Relaxed structures from a DFT study of these cases:
- an O vacancy with added N near the interface of amorphous Al2O3 on amorphous InGa3Zn2O8
- an O vacancy near the interface of amorphous Al2O3 on amorphous InGa3Zn2O8

They can include metastable forms and reference structures, such as a clean host or a free molecule. Learned potentials proposed many of the starting structures, and made any amorphous part.

A periodic cell (Al52Ga30In10NO157Zn20, charge +2, net moment 1 μB), relaxed in r2SCAN:
270
Lattice="11 0 0 0 11 0 0 0 25.3497" pbc="T T T"
N 5.663 6.808 0.088
Ga 8.363 3.817 0.229
O 7.944 9.469 0.152
O 0.248 9.925 0.277
In 2.429 3.872 0.444
Zn 3.594 0.698 0.68
Zn 7.674 0.426 0.797
Ga 9.596 9.091 0.943
Ga 5.4 5.033 1.048
O 8.84 5.416 1.146
O 5.775 3.167 1.23
O 3.566 5.463 1.219
In 10.844 6.137 1.193
Ga 3.08 7.273 1.193
O 1.306 7.704 1.243
O 8.958 2.764 1.639
O 2.964 2.293 1.686
O 3.207 10.127 1.682
O 0.314 0.941 1.81
Zn 10.908 2.83 1.782
Zn 1.356 10.065 1.946
O 6.28 0.361 2.166
O 8.968 10.539 2.152
O 0.719 4.482 2.324
O 9.777 7.77 2.321
O 4.048 7.901 2.609
Ga 5.991 2.072 2.671
O 5.878 5.521 2.803
Zn 8.218 6.407 2.769
O 7.091 7.996 2.774
Ga 10.194 0.364 3.276
Zn 8.661 3.666 3.295
Ga 5.551 7.284 3.437
Ga 3.81 9.733 3.373
In 7.256 9.962 3.435
Ga 2.81 1.982 3.473
O 0.332 9.847 3.641
O 4.609 2.558 3.885
Ga 10.689 8.07 3.911
O 7.238 2.467 3.963
Zn 4.69 4.615 4.014
O 0.94 6.739 3.967
O 2.866 0.284 4.078
Ga 1.251 4.83 4.067
O 9.956 1.911 4.304
O 8.621 5.254 4.296
O 5.399 9.696 4.333
O 1.749 2.97 4.545
O 3.048 5.262 4.831
O 8.662 10.692 4.873
O 2.984 8.862 5.028
Zn 1.643 10.326 5.141
Ga 8.248 1.522 5.232
Zn 2.341 7.085 5.301
O 5.293 7.207 5.251
Ga 5.445 2.429 5.595
O 9.91 7.992 5.551
O 5.851 4.244 5.66
O 0.46 4.698 5.805
Zn 10.622 2.942 5.914
Ga 4.676 8.861 5.958
O 6.601 1.093 6.098
In 7.755 4.985 6.23
O 8.686 2.85 6.535
In 2.391 3.851 6.545
Zn 4.773 5.856 6.482
Zn 10.635 6.352 6.5
O 3.99 2.419 6.741
In 9.1 9.562 6.684
O 0.546 10.292 6.669
O 4.518 10.434 6.974
O 1.431 7.115 7.113
O 7.056 9.151 7.154
O 0.914 2.462 7.44
Ga 6.286 10.795 7.446
O 9.176 5.693 7.488
O 6.302 5.967 7.698
Ga 0.868 8.732 7.719
Zn 1.459 0.592 7.757
O 3.559 5.105 7.768
O 4.214 8.022 7.788
O 8.834 0.201 8.115
O 10.134 8.665 8.359
Ga 4.399 1.915 8.454
In 8.027 2.212 8.526
O 6.103 1.202 8.696
Ga 3.837 9.772 8.653
Zn 2.928 6.699 8.765
In 6.188 7.821 8.768
O 3.114 0.704 8.866
O 2.014 9.462 8.895
Ga 5.48 4.814 9.02
Ga 0.376 2.738 9.229
O 7.143 3.99 9.18
Zn 8.785 5.114 9.274
O 9.658 3.212 9.549
O 5.516 9.748 9.543
O 0.255 0.865 9.692
O 4.482 3.295 9.656
O 1.61 3.966 9.824
Ga 9.574 10.977 9.836
Ga 9.516 7.902 9.898
O 4.851 6.302 9.983
O 7.78 7.363 9.983
Zn 1.904 0.024 10.36
O 10.036 6.22 10.394
O 2.023 6.946 10.541
Zn 6.278 0.259 10.569
O 8.189 1.034 10.576
Ga 3.074 3.356 10.832
O 9.843 9.477 10.94
In 0.727 5.391 11.2
O 3.033 9.794 11.274
O 2.445 1.744 11.479
In 9.158 2.621 11.692
Zn 7.904 6.327 11.734
Ga 4.504 6.344 11.799
Ga 2.209 8.285 11.837
O 3.551 4.676 12.043
O 5.312 1.039 12.053
O 0.015 3.528 12.071
O 8.217 4.474 12.147
O 6.132 6.898 12.426
Zn 3.672 0.169 12.502
O 10.289 1.044 12.781
Ga 1.062 1.556 12.756
Ga 9.895 9.132 12.819
O 3.504 7.467 12.928
O 8.546 7.862 12.946
O 0.661 8.342 12.964
O 0.688 5.657 13.293
Ga 6.195 1.877 13.396
O 1.964 0.05 13.456
Ga 6.789 8.256 13.534
O 8.043 2.119 13.622
O 5.998 3.687 13.669
Al 0.181 4.072 13.85
Zn 4.108 4.116 13.771
Al 7.842 4.103 13.833
O 6.6 10.049 13.763
O 1.395 2.784 14.029
Al 0.742 7.087 14.262
O 9.742 10.033 14.42
Ga 9.466 0.946 14.565
O 9.557 4.037 14.591
O 7.523 5.614 14.801
Al 3.771 7.511 14.761
O 4.226 5.718 14.993
O 5.544 1.374 15.111
O 5.789 7.63 15.076
O 3.406 9.307 15.062
Al 2.035 10.479 15.095
O 2.132 6.842 15.265
O 10.374 7.296 15.322
Al 6.511 10.859 15.298
O 3.33 3.443 15.517
Al 5.897 5.803 15.613
Al 8.818 6.503 15.714
Al 1.538 2.515 15.803
O 8.104 0.379 15.908
O 10.586 1.91 15.872
O 0.867 4.308 15.857
Al 2.567 5.159 15.855
Al 9.988 9.009 15.925
O 2.348 0.943 16.027
O 0.729 9.66 16.018
O 8.303 8.225 16.067
Al 4.843 2.712 16.156
Al 9.888 3.58 16.368
O 5.867 4.143 16.478
O 5.785 9.832 16.509
Al 6.625 8.229 16.71
Al 4.118 9.368 16.696
O 8.183 2.896 16.949
O 9.077 5.206 16.939
O 4.156 7.67 17.047
O 6.753 6.389 17.174
Al 7.393 4.445 17.346
Al 8.077 1.234 17.459
O 2.68 5.323 17.607
O 4.4 1.962 17.653
Al 1.234 9.63 17.742
O 3.002 10.199 17.663
O 1.657 2.576 17.757
Al 2.782 1.029 17.889
O 10.289 9.131 18.098
O 10.441 3.486 18.187
Al 2.979 6.994 18.162
O 1.51 7.973 18.237
O 6.639 0.671 18.335
Al 1.325 4.341 18.355
O 6.949 8.578 18.434
O 9.462 0.824 18.489
Al 0.035 1.81 18.518
O 1.019 0.212 18.57
O 0.258 5.74 18.645
Al 9.579 5.075 18.918
Al 7.361 6.878 18.897
Al 10.863 7.463 18.942
O 7.608 4.794 19.078
O 9.106 6.885 19.065
Al 5.217 1.612 19.202
Al 6.488 10.109 19.317
Al 9.547 10.247 19.341
O 3.486 0.965 19.67
O 3.564 6.826 19.813
O 4.893 9.365 19.771
O 2.052 4.229 20.087
O 6.091 6.491 20.095
O 0.597 1.897 20.231
O 5.984 2.994 20.151
O 8.031 10.054 20.233
Al 1.119 0.142 20.453
Al 6.3 4.758 20.498
O 5.801 0.528 20.627
O 9.872 4.711 20.648
O 2.266 9.728 20.648
O 0.269 7.543 20.678
Al 5.025 7.834 20.706
Al 3.917 10.54 20.682
O 10.556 10.332 20.754
Al 3.039 5.522 20.858
Al 1.413 3.021 21.245
Al 6.635 1.889 21.464
Al 0.109 5.855 21.473
O 4.497 4.776 21.59
Al 1.816 8.137 21.554
O 6.339 8.489 21.825
O 1.842 6.234 21.927
Al 7.682 9.559 21.895
O 8.32 2.36 21.961
O 7.302 4.908 22.031
O 3.712 8.034 22.014
Al 9.011 4.191 22.127
O 1.121 0.409 22.256
O 2.794 2.465 22.285
O 0.446 3.912 22.384
O 4.013 10.905 22.517
Al 10.733 10.198 22.568
Al 4.208 3.431 22.712
O 9.884 6.03 22.745
O 9.201 9.081 22.693
O 7.196 0.091 22.866
O 5.685 2.462 22.854
Al 2.574 0.828 23.055
O 0.908 8.832 23.065
Al 8.518 1.345 23.438
Al 6.8 5.701 23.508
Al 9.395 7.499 23.485
Al 5.485 10.906 23.549
Al 4.217 8.125 23.643
O 10.04 0.504 23.848
O 9.311 3.78 23.939
O 7.719 7.127 24.002
Al 0.072 3.961 24.063
O 5.205 6.568 24.094
O 5.441 9.258 24.269
O 4.119 3.6 24.472
O 2.125 0.596 24.705
Al 5.782 2.639 24.762
O 6.7 4.449 24.767
O 2.905 8.028 24.777
Al 1.068 8.42 24.835
O 5.135 0.951 24.905
O 7.601 1.915 24.862
Al 6.789 8.335 24.944
O 0.941 5.175 24.979
O 10.306 7.713 24.982
O 0.512 2.615 25.139
Al 0.406 0.778 25.212

A periodic cell (Al52Ga30In10NO157Zn20, charge +1), relaxed in r2SCAN:
270
Lattice="11 0 0 0 11 0 0 0 25.3497" pbc="T T T"
Ga 8.355 3.663 0.165
N 5.402 6.822 0.242
O 7.9 9.341 0.223
O 0.205 9.938 0.205
In 2.617 4.002 0.4
Zn 3.581 0.8 0.676
Zn 7.669 0.318 0.753
Ga 9.618 9.014 0.922
Ga 3.417 7.311 1.025
Ga 6.174 5.171 1.089
O 5.819 3.239 1.198
O 1.549 8.022 1.249
O 8.047 5.215 1.319
In 0.516 6.25 1.534
O 9.126 2.752 1.558
O 2.86 5.633 1.621
O 2.902 2.389 1.688
Zn 0.082 2.823 1.662
O 3.313 10.265 1.749
O 0.414 0.914 1.767
Zn 1.434 9.968 1.873
O 9.008 10.502 2.137
O 6.32 0.396 2.171
O 9.886 7.683 2.314
Ga 6.084 2.135 2.627
O 0.235 4.458 2.619
O 4.005 7.937 2.723
O 5.733 5.621 2.848
Zn 8.35 6.482 2.847
O 7.163 8.033 2.867
Zn 8.786 3.795 3.143
Ga 10.268 0.389 3.175
Ga 3.852 9.902 3.444
Ga 2.811 2.022 3.472
Ga 5.601 7.366 3.484
In 7.271 10.021 3.461
O 0.355 9.845 3.608
O 4.646 2.547 3.833
O 0.949 6.737 3.791
O 7.364 2.563 3.856
Zn 4.58 4.573 3.871
Ga 10.704 8.104 3.963
O 2.862 0.37 4.179
Ga 1.191 4.802 4.171
Zn 2.802 7.152 4.212
O 10.041 1.836 4.32
O 8.678 5.293 4.324
O 5.418 9.717 4.395
O 1.775 2.988 4.598
O 3.026 5.276 4.771
O 8.624 10.708 4.906
O 2.922 8.908 4.998
Ga 8.285 1.58 5.147
Zn 1.579 10.352 5.134
O 5.149 7.249 5.256
Ga 5.412 2.489 5.574
O 5.842 4.281 5.593
O 9.995 8.007 5.618
Zn 10.661 2.889 5.914
O 0.467 4.696 5.903
O 6.593 1.158 5.989
Ga 4.531 8.859 6.016
In 7.761 4.993 6.2
Zn 4.75 5.816 6.417
O 8.7 2.884 6.487
In 2.386 3.875 6.611
Zn 10.691 6.349 6.641
In 9.13 9.624 6.683
O 0.518 10.293 6.684
O 4 2.45 6.759
O 4.489 10.466 6.992
O 7.088 9.211 7.203
Ga 6.278 10.845 7.291
O 0.931 2.431 7.462
O 9.124 5.761 7.493
O 1.307 7.064 7.472
O 6.273 6.016 7.651
Zn 1.496 0.56 7.794
O 3.605 5.1 7.79
O 4.169 8.079 7.822
Ga 0.832 8.753 7.781
O 8.9 0.298 8.061
Ga 4.443 1.935 8.466
In 8.036 2.23 8.474
O 10.089 8.865 8.476
O 6.131 1.172 8.636
Zn 2.869 6.725 8.711
Ga 3.846 9.821 8.715
In 6.17 7.847 8.76
O 3.155 0.761 8.935
O 1.991 9.607 8.872
Ga 5.444 4.85 8.963
O 7.114 4.002 9.098
Ga 0.36 2.739 9.237
Zn 8.751 5.136 9.256
O 9.638 3.234 9.522
O 5.474 9.708 9.647
O 0.244 0.89 9.75
O 4.515 3.306 9.679
O 1.623 3.969 9.796
Ga 9.594 10.931 9.772
Ga 9.483 7.92 9.924
O 4.855 6.322 9.97
O 7.759 7.341 9.984
Zn 1.898 0.078 10.4
O 10.04 6.238 10.371
Zn 6.307 0.233 10.54
O 8.2 0.995 10.547
O 2.072 6.971 10.589
Ga 3.084 3.369 10.82
O 9.808 9.484 10.99
In 0.75 5.427 11.141
O 3.001 9.818 11.299
O 2.458 1.785 11.539
In 9.133 2.578 11.647
Zn 7.874 6.306 11.73
Ga 4.472 6.37 11.771
Ga 2.207 8.305 11.885
O 5.328 1.034 12.029
O -0.001 3.525 11.96
O 3.526 4.698 12.038
O 8.239 4.457 12.146
O 6.112 6.879 12.428
Zn 3.69 0.178 12.505
O 10.301 1.093 12.825
Ga 1.081 1.576 12.806
Ga 9.875 9.111 12.84
O 3.512 7.48 12.954
O 8.534 7.832 12.96
O 0.657 8.342 13
O 0.625 5.652 13.265
Ga 6.189 1.875 13.378
O 1.979 0.08 13.485
Ga 6.774 8.241 13.526
O 8.034 2.117 13.613
O 5.995 3.686 13.653
Al 0.068 4.058 13.672
Zn 4.113 4.14 13.756
Al 7.838 4.085 13.828
O 6.595 10.037 13.754
O 1.299 2.864 14.074
Al 0.726 7.059 14.267
O 9.742 10.028 14.429
Ga 9.466 0.945 14.578
O 9.57 4.024 14.594
O 7.528 5.599 14.79
Al 3.767 7.497 14.786
O 4.236 5.709 15.006
O 5.537 1.366 15.091
O 5.794 7.621 15.075
O 3.386 9.298 15.066
Al 2.024 10.476 15.114
O 2.122 6.788 15.253
O 10.37 7.282 15.335
Al 6.508 10.855 15.285
O 3.324 3.43 15.492
Al 5.908 5.793 15.611
Al 8.807 6.494 15.723
Al 1.49 2.508 15.842
O 8.099 0.369 15.899
O 10.578 1.894 15.896
Al 2.59 5.131 15.88
Al 9.987 8.998 15.936
O 2.331 0.948 16.031
O 0.718 9.658 16.034
Al 4.836 2.702 16.142
O 0.897 4.278 16.136
O 8.302 8.221 16.065
Al 9.905 3.573 16.389
O 5.872 4.128 16.47
O 5.776 9.828 16.493
Al 6.624 8.23 16.701
Al 4.111 9.373 16.692
O 8.181 2.872 16.934
O 9.069 5.185 16.929
O 4.144 7.67 17.02
O 6.763 6.385 17.161
Al 7.4 4.417 17.343
Al 8.083 1.214 17.459
O 4.399 1.945 17.636
O 2.74 5.317 17.624
O 2.986 10.193 17.657
O 1.644 2.519 17.809
Al 1.22 9.618 17.762
Al 2.775 1.019 17.905
O 10.278 9.105 18.105
O 10.398 3.447 18.221
Al 1.289 4.339 18.228
Al 2.982 6.991 18.153
O 1.507 7.956 18.226
O 6.643 0.646 18.321
O 6.956 8.578 18.422
O 9.448 0.789 18.508
O 0.999 0.185 18.605
Al 0.022 1.791 18.566
O 0.231 5.725 18.591
Al 9.577 5.046 18.948
Al 7.363 6.873 18.883
Al 10.862 7.431 18.942
O 7.615 4.767 19.071
O 9.099 6.862 19.083
Al 5.221 1.587 19.182
Al 6.496 10.103 19.333
Al 9.53 10.208 19.359
O 3.511 0.941 19.658
O 3.557 6.83 19.798
O 4.904 9.353 19.764
O 2.006 4.24 20.048
O 6.067 6.47 20.032
O 5.981 2.978 20.117
O 0.566 1.872 20.279
O 8.023 9.996 20.267
Al 1.091 0.117 20.485
Al 6.282 4.748 20.467
O 5.826 0.511 20.608
O 2.257 9.721 20.633
O 9.893 4.68 20.675
O 0.292 7.495 20.668
Al 5.018 7.808 20.676
Al 3.911 10.512 20.681
Al 3.019 5.507 20.812
O 10.535 10.293 20.773
Al 1.4 3.043 21.228
Al 6.628 1.887 21.438
O 4.487 4.748 21.52
Al 0.141 5.82 21.519
Al 1.826 8.122 21.549
O 6.34 8.389 21.829
O 1.881 6.237 21.936
Al 7.671 9.48 21.936
O 8.293 2.362 21.967
O 7.277 4.946 21.989
O 3.72 8.063 21.959
Al 8.97 4.242 22.146
O 2.786 2.426 22.231
O 1.112 0.362 22.28
O 0.545 3.988 22.419
O 4.029 10.895 22.507
Al 4.196 3.4 22.635
Al 10.708 10.153 22.584
O 9.87 6.019 22.747
O 9.19 9.018 22.743
O 5.661 2.429 22.815
O 7.188 0.037 22.876
Al 2.577 0.803 23.04
O 0.899 8.81 23.035
Al 8.498 1.296 23.402
Al 6.725 5.728 23.473
Al 9.393 7.446 23.581
Al 4.27 8.08 23.577
Al 5.479 10.888 23.576
O 10.017 0.48 23.806
O 9.34 3.79 23.927
Al 0.096 3.965 24.091
O 5.171 6.548 24.061
O 7.715 7.059 24.089
O 5.456 9.234 24.266
O 4.108 3.601 24.39
O 6.707 4.364 24.597
O 2.906 7.997 24.645
O 2.157 0.539 24.695
Al 5.766 2.684 24.724
Al 1.108 8.454 24.802
O 5.139 0.983 24.905
O 7.612 1.869 24.852
O 10.39 7.649 25.033
Al 6.698 8.201 25.039
O 0.554 2.565 25.06
O 0.897 5.134 25.115
Al 0.421 0.75 25.167

A periodic cell (Al52Ga30In10NO157Zn20, net moment 1 μB), relaxed in r2SCAN:
270
Lattice="11 0 0 0 11 0 0 0 25.3497" pbc="T T T"
Ga 8.38 3.877 0.21
N 5.419 6.939 0.185
O 7.922 9.438 0.162
O 0.289 9.908 0.269
In 2.442 3.847 0.457
Zn 7.661 0.398 0.75
Zn 3.608 0.672 0.697
Ga 9.599 9.095 0.919
Ga 5.422 5.107 0.995
Ga 3.371 7.253 0.971
O 8.935 5.45 1.105
O 5.774 3.197 1.216
O 1.486 7.704 1.189
O 3.559 5.381 1.293
In 10.966 6.17 1.268
O 8.943 2.8 1.609
O 2.983 2.26 1.689
Zn 10.883 2.828 1.739
O 3.285 10.095 1.72
O 0.347 0.963 1.768
Zn 1.439 9.701 1.903
O 6.283 0.361 2.148
O 9.001 10.558 2.117
O 0.745 4.426 2.319
O 9.815 7.797 2.319
Ga 6.024 2.087 2.632
Zn 8.225 6.422 2.678
O 3.953 7.784 2.706
O 7.097 8.041 2.675
O 5.96 5.559 2.761
Ga 10.286 0.354 3.202
Zn 8.67 3.708 3.267
Ga 5.604 7.317 3.407
Ga 3.859 9.848 3.431
In 7.293 9.989 3.411
Ga 2.821 1.994 3.475
O 0.384 9.804 3.6
O 0.905 6.694 3.8
O 4.639 2.545 3.859
O 7.28 2.475 3.917
Zn 4.748 4.59 3.9
Ga 10.676 8.052 3.954
O 2.892 0.322 4.145
Ga 1.253 4.788 4.067
O 8.646 5.311 4.245
Zn 2.744 7.128 4.227
O 10.004 1.874 4.271
O 5.444 9.659 4.339
O 1.76 2.949 4.58
O 3.086 5.243 4.663
O 8.675 10.675 4.862
O 2.982 8.867 4.989
Zn 1.628 10.304 5.136
Ga 8.291 1.525 5.184
O 5.264 7.2 5.209
Ga 5.463 2.456 5.573
O 5.878 4.267 5.594
O 9.994 7.986 5.625
O 0.487 4.703 5.8
Zn 10.666 2.912 5.884
O 6.622 1.11 6.041
Ga 4.628 8.819 5.981
In 7.79 5.019 6.183
Zn 4.78 5.829 6.425
O 8.708 2.884 6.472
In 2.407 3.87 6.547
Zn 10.734 6.329 6.6
O 4.021 2.438 6.733
In 9.117 9.585 6.677
O 0.568 10.278 6.689
O 4.523 10.433 6.958
O 7.076 9.159 7.179
O 0.928 2.466 7.435
Ga 6.303 10.813 7.365
O 9.172 5.737 7.481
O 1.315 7.053 7.481
Zn 1.493 0.602 7.744
O 6.307 5.984 7.659
O 3.61 5.092 7.755
O 4.212 8.034 7.771
Ga 0.845 8.746 7.799
O 8.841 0.272 8.042
Ga 4.425 1.924 8.447
In 8.03 2.236 8.47
O 10.1 8.893 8.497
O 6.116 1.177 8.665
Zn 2.88 6.71 8.701
Ga 3.854 9.785 8.653
In 6.186 7.82 8.764
O 3.134 0.728 8.881
O 2.034 9.502 8.93
Ga 5.465 4.826 8.974
Ga 0.367 2.738 9.218
O 7.132 3.998 9.169
Zn 8.775 5.135 9.251
O 9.646 3.226 9.522
O 5.484 9.709 9.601
O 0.25 0.869 9.699
O 4.503 3.292 9.666
Ga 9.591 10.912 9.746
O 1.625 3.963 9.802
Ga 9.502 7.918 9.938
O 4.863 6.309 9.962
O 7.779 7.326 9.991
Zn 1.9 0.037 10.361
O 10.071 6.237 10.365
Zn 6.299 0.24 10.543
O 8.206 0.984 10.543
O 2.136 6.945 10.627
Ga 3.084 3.359 10.82
O 9.81 9.481 11.006
In 0.77 5.421 11.146
O 3.001 9.829 11.339
O 2.452 1.771 11.529
In 9.125 2.578 11.636
Zn 7.853 6.3 11.733
Ga 4.439 6.38 11.757
Ga 2.209 8.312 11.898
O 5.329 1.039 12.043
O 10.997 3.517 11.969
O 3.53 4.688 12.042
O 8.246 4.462 12.169
O 6.09 6.889 12.422
Zn 3.673 0.208 12.512
O 10.292 1.098 12.838
Ga 1.071 1.586 12.798
Ga 9.866 9.11 12.85
O 3.507 7.483 12.978
O 8.524 7.826 12.981
O 0.654 8.343 13.013
O 0.626 5.649 13.277
Ga 6.189 1.876 13.392
O 1.967 0.1 13.506
Ga 6.76 8.24 13.528
O 8.033 2.123 13.636
O 5.995 3.687 13.678
Al 0.059 4.057 13.674
Zn 4.115 4.147 13.76
Al 7.839 4.084 13.844
O 6.593 10.035 13.773
O 1.291 2.868 14.082
Al 0.726 7.059 14.273
O 9.733 10.028 14.443
Ga 9.464 0.949 14.586
O 9.57 4.038 14.614
O 7.524 5.599 14.81
Al 3.764 7.505 14.802
O 4.231 5.712 15.021
O 5.534 1.367 15.109
O 5.793 7.622 15.09
O 3.386 9.307 15.084
Al 2.024 10.486 15.125
O 2.118 6.795 15.268
O 10.371 7.285 15.345
Al 6.507 10.856 15.3
O 3.321 3.434 15.502
Al 5.903 5.794 15.624
Al 8.809 6.496 15.729
Al 1.487 2.517 15.846
O 8.097 0.376 15.915
O 10.575 1.904 15.913
Al 2.589 5.137 15.888
Al 9.986 9.001 15.944
O 2.33 0.957 16.046
O 0.717 9.665 16.044
O 8.304 8.218 16.089
Al 4.832 2.706 16.154
O 0.897 4.287 16.153
Al 9.9 3.583 16.402
O 5.864 4.131 16.488
O 5.78 9.829 16.513
Al 6.623 8.226 16.718
Al 4.111 9.382 16.71
O 9.063 5.196 16.949
O 8.175 2.887 16.951
O 4.138 7.677 17.029
O 6.746 6.383 17.182
Al 7.389 4.43 17.364
Al 8.076 1.228 17.47
O 2.739 5.327 17.631
O 4.396 1.958 17.655
O 2.983 10.206 17.668
O 1.642 2.531 17.817
Al 1.22 9.628 17.77
Al 2.773 1.032 17.914
O 10.28 9.118 18.114
O 10.398 3.464 18.233
Al 1.286 4.352 18.231
Al 2.978 6.999 18.162
O 1.504 7.967 18.24
O 6.636 0.662 18.332
O 6.941 8.569 18.444
O 9.453 0.814 18.506
O 0.994 0.197 18.608
Al 0.025 1.807 18.566
O 0.23 5.739 18.605
Al 7.352 6.865 18.91
Al 9.571 5.063 18.951
Al 10.854 7.445 18.952
O 7.601 4.784 19.095
O 9.092 6.876 19.086
Al 5.218 1.603 19.206
Al 6.484 10.105 19.334
Al 9.545 10.239 19.358
O 3.491 0.962 19.674
O 4.871 9.37 19.726
O 3.563 6.836 19.802
O 2.019 4.252 20.047
O 6.068 6.475 20.081
O 5.992 2.973 20.157
O 8.032 10.05 20.24
O 0.576 1.889 20.277
Al 1.099 0.138 20.487
Al 6.263 4.748 20.523
O 5.803 0.507 20.615
O 2.249 9.733 20.635
O 9.865 4.715 20.681
O 0.275 7.511 20.678
Al 5.015 7.84 20.669
Al 3.907 10.525 20.682
Al 3.025 5.518 20.823
O 10.539 10.326 20.779
Al 1.422 3.052 21.224
Al 6.646 1.854 21.477
O 4.483 4.75 21.54
Al 0.131 5.831 21.524
Al 1.82 8.139 21.55
O 6.34 8.495 21.762
O 1.875 6.254 21.93
Al 7.678 9.56 21.911
O 8.315 2.393 21.953
O 3.72 8.092 21.957
Al 8.954 4.243 22.146
O 7.256 4.95 22.061
O 1.12 0.387 22.283
O 2.793 2.456 22.258
O 0.527 3.99 22.386
O 4.022 10.921 22.504
Al 10.716 10.191 22.595
Al 4.205 3.423 22.694
O 9.187 9.073 22.717
O 7.203 0.136 22.826
O 5.682 2.457 22.845
O 9.869 6.03 22.77
O 0.884 8.821 23.033
Al 2.58 0.83 23.055
Al 8.549 1.399 23.442
Al 6.726 5.77 23.54
Al 9.369 7.493 23.533
Al 5.497 10.928 23.544
Al 4.275 8.139 23.577
O 10.039 0.502 23.863
O 9.335 3.743 23.916
O 5.154 6.594 24.011
O 7.704 7.139 24.048
Al 0.097 3.979 24.06
O 5.491 9.281 24.215
O 4.119 3.601 24.447
O 2.91 8.098 24.648
O 2.163 0.582 24.708
Al 5.782 2.656 24.765
O 6.709 4.482 24.769
Al 1.101 8.403 24.787
O 5.14 0.961 24.906
O 7.593 1.923 24.85
O 0.957 5.183 24.994
O 10.343 7.71 24.993
Al 6.72 8.273 25.044
O 0.554 2.611 25.098
Al 0.454 0.763 25.244
